Relaxed crystal structures

BeGaSiP3 (R3m), relaxed in r2SCAN+rVV10:
{"group": "R3m", "cell": {"a": 3.691, "c": 27.327}, "sites": [["Be", "3a", 0, 0, 0], ["Ga", "3a", 0, 0, 0.2238], ["Si", "3a", 0, 0, 0.7653], ["P", "3a", 0, 0, 0.1343], ["P", "3a", 0, 0, 0.6858], ["P", "3a", 0, 0, 0.9197]]}

BeGaSiP3 (I-42d), relaxed in r2SCAN+rVV10:
{"group": "I-42d", "cell": {"a": 5.214, "c": 31.287}, "sites": [["Ga", "4a", 0, 0, 0], ["Ga", "4b", 0, 0, 0.5], ["Si", "8c", 0, 0, 0.1651], ["Be", "8c", 0, 0, 0.3349], ["P", "8d", 0.2633, 0.25, 0.125], ["P", "16e", 0.2569, 0.7551, 0.0454]]}

BeGaSiP3 (Cc), relaxed in r2SCAN+rVV10:
{"group": "Cc", "cell": {"a": 6.388, "b": 11.046, "c": 6.392, "beta": 109.65}, "sites": [["Ga", "4a", 0, 0.0831, 0], ["Be", "4a", -0.0091, 0.4184, -0.0042], ["Si", "4a", -0.0124, 0.7456, 0.0054], ["P", "4a", 0.386, 0.0769, 0.1371], ["P", "4a", 0.3495, 0.4111, 0.1134], ["P", "4a", 0.3673, 0.7597, 0.1251]]}

BeGaSiP3 (P2221), relaxed in r2SCAN+rVV10:
{"group": "P222_1", "cell": {"a": 46.886, "b": 5.221, "c": 5.222}, "sites": [["Si", "2a", 0.0267, 0, 0], ["Be", "2b", 0.0267, 0.5, 0.5], ["Si", "2b", 0.0801, 0.5, 0], ["Be", "2a", 0.0801, 0, 0.5], ["Si", "2b", 0.1335, 0.5, 0.5], ["Be", "2a", 0.1335, 0, 0], ["Si", "2a", 0.1869, 0, 0.5], ["Be", "2b", 0.1869, 0.5, 0], ["Si", "2a", 0.2404, 0, 0], ["Be", "2b", 0.2401, 0.5, 0.5], ["Si", "2b", 0.2939, 0.5, 0], ["Be", "2a", 0.2934, 0, 0.5], ["Ga", "2a", 0.3501, 0, 0], ["Ga", "2b", 0.3505, 0.5, 0.5], ["Ga", "2b", 0.41, 0.5, 0], ["Ga", "2a", 0.4103, 0, 0.5], ["Ga", "2a", 0.47, 0, 0], ["Ga", "2b", 0.4701, 0.5, 0.5], ["P", "2c", 0, 0.2611, 0.25], ["P", "4e", 0.0534, 0.25, 0.7389], ["P", "4e", 0.1068, 0.2388, 0.25], ["P", "4e", 0.1602, 0.2502, 0.761], ["P", "4e", 0.2136, 0.2607, 0.2499], ["P", "4e", 0.2669, 0.2518, 0.7384], ["P", "4e", 0.32, 0.2441, 0.2586], ["P", "4e", 0.3802, 0.2483, 0.7495], ["P", "4e", 0.4401, 0.2508, 0.2497], ["P", "2d", 0.5, 0.7504, 0.25]]}

BeGa2SiP4 (I-4), relaxed in r2SCAN+rVV10:
{"group": "I-4", "cell": {"a": 5.27, "c": 10.505}, "sites": [["Ga", "2a", 0, 0, 0], ["Ga", "2c", 0, 0.5, 0.25], ["Be", "2d", 0, 0.5, 0.75], ["Si", "2b", 0, 0, 0.5], ["P", "8g", 0.2727, 0.244, 0.1289]]}

BeGaSiP3 (C2), relaxed in r2SCAN+rVV10:
{"group": "I2", "cell": {"a": 46.965, "b": 10.399, "c": 5.217, "beta": 90}, "sites": [["Si", "2a", 0, 0, 0], ["Be", "2b", 0, 0.2495, 0.5], ["Be", "2a", 0, 0.5007, 0], ["Si", "2b", 0, 0.7519, 0.5], ["Be", "4c", 0.0542, 0.0016, 0.4961], ["Si", "4c", 0.0537, 0.248, -0.0028], ["Si", "4c", 0.0531, 0.5009, 0.5042], ["Be", "4c", 0.0533, 0.7533, 0.0021], ["Si", "4c", 0.108, 0.0011, 0.0049], ["Be", "4c", 0.1083, 0.2487, 0.5018], ["Ga", "4c", 0.1096, 0.5011, -0.0045], ["Ga", "4c", 0.1087, 0.7549, 0.4959], ["Ga", "4c", 0.1651, 0.0013, 0.5018], ["Ga", "4c", 0.1651, 0.2503, 0.0009], ["Si", "4c", 0.1653, 0.5012, 0.499], ["Be", "4c", 0.165, 0.752, -0.0004], ["Si", "4c", 0.2217, 0.0011, 0.0006], ["Be", "4c", 0.2217, 0.2515, 0.4999], ["Ga", "4c", 0.2218, 0.5015, -0.0009], ["Ga", "4c", 0.2217, 0.7511, 0.4998], ["P", "4c", 0.0268, 0.1255, 0.2615], ["P", "4c", 0.0252, 0.374, 0.7508], ["P", "4c", 0.0267, 0.6262, 0.2389], ["P", "4c", 0.0284, 0.8767, 0.748], ["P", "4c", 0.0815, 0.1262, 0.7387], ["P", "4c", 0.0813, 0.3693, 0.2632], ["P", "4c", 0.079, 0.6304, 0.7564], ["P", "4c", 0.0789, 0.8792, 0.2412], ["P", "4c", 0.1342, 0.13, 0.2578], ["P", "4c", 0.1364, 0.3705, 0.7233], ["P", "4c", 0.1395, 0.6306, 0.2445], ["P", "4c", 0.1373, 0.8738, 0.7748], ["P", "4c", 0.1961, 0.1305, 0.7439], ["P", "4c", 0.1942, 0.3721, 0.2715], ["P", "4c", 0.1908, 0.6307, 0.7566], ["P", "4c", 0.1927, 0.8722, 0.2278], ["P", "4c", 0.2474, 0.1304, 0.257], ["P", "4c", 0.2493, 0.3721, 0.7265]]}

BeGaSiP3 (P1), relaxed in r2SCAN+rVV10:
{"group": "P1", "cell": {"a": 5.219, "b": 6.373, "c": 14.737, "alpha": 106.54, "beta": 90.01, "gamma": 65.8}, "sites": [["Ga", "1a", 0, 0, 0], ["Ga", "1a", 0.6617, 0.6677, 0.0864], ["Be", "1a", 0.3285, 0.3368, 0.1709], ["Si", "1a", -0.0053, 0.0049, 0.2551], ["Ga", "1a", 0.6603, 0.6751, 0.3402], ["Ga", "1a", 0.3254, 0.3407, 0.424], ["Be", "1a", -0.0033, 0.0111, 0.5116], ["Si", "1a", 0.6657, 0.6811, 0.5953], ["Si", "1a", 0.3299, 0.3405, 0.6764], ["Be", "1a", 0.0018, 0.0065, 0.7556], ["Be", "1a", 0.6627, 0.668, 0.8347], ["Si", "1a", 0.3287, 0.3286, 0.917], ["P", "1a", 0.2398, 0.0241, 0.1349], ["P", "1a", 0.9374, 0.6615, 0.2128], ["P", "1a", 0.575, 0.3305, 0.2895], ["P", "1a", 0.2171, 0.007, 0.3864], ["P", "1a", 0.9053, 0.6969, 0.473], ["P", "1a", 0.5972, 0.336, 0.5531], ["P", "1a", 0.2386, 0.0088, 0.6322], ["P", "1a", 0.916, 0.6812, 0.7199], ["P", "1a", 0.596, 0.3369, 0.797], ["P", "1a", 0.2634, -0.0099, 0.8699], ["P", "1a", 0.9103, 0.657, 0.952], ["P", "1a", 0.5563, 0.3318, 0.0472]]}

BeGaSiP3 (P21), relaxed in r2SCAN+rVV10:
{"group": "P2_1", "cell": {"a": 7.348, "b": 6.068, "c": 9.721, "beta": 100.98}, "sites": [["Ga", "2a", 0.2237, 0.0003, 0.8866], ["Ga", "2a", 0.7184, 0, 0.886], ["Be", "2a", 0.0568, -0.0022, 0.2314], ["Si", "2a", 0.5591, -0.0013, 0.2279], ["Si", "2a", 0.1112, 0.4958, 0.4482], ["Be", "2a", 0.6132, 0.4965, 0.4486], ["P", "2a", 0.2122, 0.3857, 0.8799], ["P", "2a", 0.726, 0.3854, 0.8776], ["P", "2a", 0.0585, 0.3559, 0.2301], ["P", "2a", 0.5601, 0.3694, 0.2382], ["P", "2a", 0.1166, 0.8732, 0.4437], ["P", "2a", 0.6065, 0.8622, 0.4482]]}

BeGaSiP3 (P222), relaxed in r2SCAN+rVV10:
{"group": "P222", "cell": {"a": 15.628, "b": 5.218, "c": 10.409}, "sites": [["Be", "1a", 0, 0, 0], ["Ga", "2k", 0.1675, 0.5, 0], ["Ga", "2i", 0.3348, 0, 0], ["Ga", "1e", 0.5, 0.5, 0], ["Ga", "2s", 0, 0.5, 0.2503], ["Ga", "1d", 0, 0, 0.5], ["Si", "4u", 0.1698, -0.0029, 0.2531], ["Be", "4u", 0.3353, 0.4991, 0.2575], ["Si", "2r", 0.5, 0, 0.2575], ["Be", "2l", 0.1725, 0.5, 0.5], ["Si", "2j", 0.3345, 0, 0.5], ["Be", "1h", 0.5, 0.5, 0.5], ["P", "4u", 0.082, 0.2269, 0.1222], ["P", "4u", 0.255, 0.7371, 0.1365], ["P", "4u", 0.4152, 0.2578, 0.1379], ["P", "4u", 0.0915, 0.7381, 0.3806], ["P", "4u", 0.2524, 0.2619, 0.3767], ["P", "4u", 0.417, 0.7355, 0.379]]}

BeGaSiP3 (P1), relaxed in r2SCAN+rVV10:
{"group": "P1", "cell": {"a": 23.599, "b": 5.216, "c": 10.413, "alpha": 90, "beta": 90, "gamma": 96.34}, "sites": [["Si", "1a", 0, 0, 0], ["Be", "1a", -0.0019, 0.4979, 0.2463], ["Ga", "1a", 0.0007, 0.0084, 0.4929], ["Ga", "1a", 0.0007, 0.5081, 0.7464], ["Ga", "1a", 0.1137, 0.5589, -0.0026], ["Ga", "1a", 0.1125, 0.0583, 0.247], ["Si", "1a", 0.1132, 0.5605, 0.4966], ["Be", "1a", 0.1128, 0.0605, 0.7473], ["Si", "1a", 0.2263, 0.1163, -0.0031], ["Be", "1a", 0.2261, 0.6158, 0.2473], ["Ga", "1a", 0.2264, 0.1165, 0.497], ["Ga", "1a", 0.2263, 0.617, 0.7464], ["Ga", "1a", 0.3394, 0.6728, -0.003], ["Ga", "1a", 0.3394, 0.1724, 0.2465], ["Si", "1a", 0.3395, 0.6731, 0.4968], ["Be", "1a", 0.3395, 0.1733, 0.7472], ["Si", "1a", 0.4528, 0.2291, -0.0035], ["Be", "1a", 0.4525, 0.7285, 0.2472], ["Ga", "1a", 0.4528, 0.2305, 0.4975], ["Ga", "1a", 0.4526, 0.7306, 0.7472], ["Ga", "1a", 0.565, 0.7818, -0.0069], ["Ga", "1a", 0.565, 0.2818, 0.2458], ["Si", "1a", 0.5658, 0.7888, 0.4998], ["Be", "1a", 0.5676, 0.2903, 0.7469], ["Si", "1a", 0.6755, 0.3436, -0.0064], ["Be", "1a", 0.6776, 0.8465, 0.2472], ["Si", "1a", 0.6753, 0.3385, 0.4998], ["Be", "1a", 0.6754, 0.8361, 0.7467], ["Be", "1a", 0.7827, 0.8951, -0.003], ["Si", "1a", 0.783, 0.3974, 0.2463], ["Be", "1a", 0.783, 0.8939, 0.4966], ["Si", "1a", 0.7827, 0.3916, 0.7473], ["Be", "1a", 0.89, 0.4505, -0.0002], ["Si", "1a", 0.8913, 0.9547, 0.2467], ["Be", "1a", 0.8889, 0.4449, 0.4936], ["Si", "1a", 0.8889, 0.9419, 0.747], ["P", "1a", 0.0513, 0.288, 0.1256], ["P", "1a", 0.0548, 0.7531, 0.3669], ["P", "1a", 0.0616, 0.2787, 0.6254], ["P", "1a", 0.058, 0.8049, 0.87], ["P", "1a", 0.1749, 0.8348, 0.1264], ["P", "1a", 0.1709, 0.3602, 0.3678], ["P", "1a", 0.1644, 0.8431, 0.6261], ["P", "1a", 0.1685, 0.3144, 0.8674], ["P", "1a", 0.2776, 0.3988, 0.1261], ["P", "1a", 0.2815, 0.8704, 0.3678], ["P", "1a", 0.2881, 0.391, 0.6261], ["P", "1a", 0.2842, 0.9183, 0.8678], ["P", "1a", 0.4013, 0.9468, 0.1258], ["P", "1a", 0.3974, 0.474, 0.3678], ["P", "1a", 0.3909, 0.9555, 0.626], ["P", "1a", 0.3947, 0.4281, 0.8681], ["P", "1a", 0.5039, 0.5124, 0.126], ["P", "1a", 0.5078, -0.0178, 0.3686], ["P", "1a", 0.5146, 0.5041, 0.6272], ["P", "1a", 0.5107, 0.0339, 0.8661], ["P", "1a", 0.6253, 0.0563, 0.1237], ["P", "1a", 0.6235, 0.5811, 0.3717], ["P", "1a", 0.6205, 0.0611, 0.6293], ["P", "1a", 0.6222, 0.5579, 0.8613], ["P", "1a", 0.7292, 0.6293, 0.1209], ["P", "1a", 0.7297, 0.1101, 0.3734], ["P", "1a", 0.7296, 0.6285, 0.6216], ["P", "1a", 0.7291, 0.1035, 0.8714], ["P", "1a", 0.8362, 0.1709, 0.1158], ["P", "1a", 0.8365, 0.6758, 0.3758], ["P", "1a", 0.8364, 0.1697, 0.6165], ["P", "1a", 0.836, 0.6686, 0.8791], ["P", "1a", 0.9452, 0.7147, 0.1227], ["P", "1a", 0.9435, 0.2462, 0.3686], ["P", "1a", 0.9405, 0.7178, 0.6158], ["P", "1a", 0.9423, 0.2221, 0.8789]]}

BeGaSiP3 (P31), relaxed in r2SCAN+rVV10:
{"group": "P3_1", "cell": {"a": 6.384, "c": 9.034}, "sites": [["Ga", "3a", 0.2197, 0.118, 0], ["Be", "3a", 0.5469, 0.7688, 0.0036], ["Si", "3a", 0.8929, 0.4489, -0.0038], ["P", "3a", 0.2311, 0.0974, 0.257], ["P", "3a", 0.5351, 0.7648, 0.2436], ["P", "3a", 0.8976, 0.4601, 0.2495]]}
